Relaxed crystal structures

PbICl (Pnma), relaxed in HSEsol:
{"group": "Pnma", "cell": {"a": 8.282, "b": 4.435, "c": 9.91}, "sites": [["Pb", "4c", 0.1759, 0.25, 0.1423], ["I", "4c", 0.4857, 0.25, 0.8305], ["Cl", "4c", 0.3537, 0.25, 0.4457]]}

PbBr2 (Pnma), relaxed in HSEsol:
{"group": "Pnma", "cell": {"a": 7.984, "b": 4.687, "c": 9.647}, "sites": [["Pb", "4c", 0.2663, 0.25, 0.0836], ["Br", "4c", 0.4877, 0.25, 0.8431], ["Br", "4c", 0.3585, 0.25, 0.4166]]}

PbIBr (Pnma), relaxed in HSEsol:
{"group": "Pnma", "cell": {"a": 8.602, "b": 4.401, "c": 10.483}, "sites": [["Pb", "4c", 0.159, 0.25, 0.1561], ["I", "4c", 0.5044, 0.25, 0.8276], ["Br", "4c", 0.3417, 0.25, 0.448]]}

PbI2 (P-3m1), relaxed in HSEsol:
{"group": "P-3m1", "cell": {"a": 4.562, "c": 7.109}, "sites": [["Pb", "1a", 0, 0, 0], ["I", "2d", "1/3", "2/3", 0.2588]]}

PbBr2 (Pbcn), relaxed in HSEsol:
{"group": "Pbcn", "cell": {"a": 7.104, "b": 8.224, "c": 7.476}, "sites": [["Pb", "4c", 0, 0.1563, 0.25], ["Br", "8d", 0.2641, 0.4051, 0.4242]]}

PbBr2 (Fm-3m), relaxed in HSEsol:
{"group": "Fm-3m", "cell": {"a": 7.273}, "sites": [["Pb", "4a", 0, 0, 0], ["Br", "8c", 0.25, 0.25, 0.25]]}

PbBr2 (P21/m), relaxed in HSEsol:
{"group": "P2_1/m", "cell": {"a": 7.861, "b": 4.548, "c": 5.852, "beta": 109.63}, "sites": [["Pb", "2e", 0.2224, 0.75, 0.3215], ["Br", "2e", 0.0677, 0.75, 0.7757], ["Br", "2e", 0.5688, 0.75, 0.779]]}

PbBr2 (P-3m1), relaxed in HSEsol:
{"group": "P-3m1", "cell": {"a": 4.408, "c": 6.534}, "sites": [["Pb", "1a", 0, 0, 0], ["Br", "2d", "1/3", "2/3", 0.2499]]}

PbBr2 (P21/c), relaxed in HSEsol:
{"group": "P2_1/c", "cell": {"a": 7.192, "b": 7.556, "c": 7.404, "beta": 98.35}, "sites": [["Pb", "4e", 0.2837, 0.0489, 0.1832], ["Br", "4e", 0.0914, 0.3756, 0.3083], ["Br", "4e", 0.4294, 0.7643, 0.4908]]}

PbBr2 (P-62m), relaxed in HSEsol:
{"group": "P-62m", "cell": {"a": 8.059, "c": 4.543}, "sites": [["Pb", "1b", 0, 0, 0.5], ["Pb", "2c", "1/3", "2/3", 0], ["Br", "3f", 0.2574, 0, 0], ["Br", "3g", 0.5927, 0, 0.5]]}

PbCl2 (Pnma), relaxed in HSEsol:
{"group": "Pnma", "cell": {"a": 7.571, "b": 4.493, "c": 9.091}, "sites": [["Pb", "4c", 0.2633, 0.25, 0.0906], ["Cl", "4c", 0.4841, 0.25, 0.8435], ["Cl", "4c", 0.3582, 0.25, 0.4213]]}
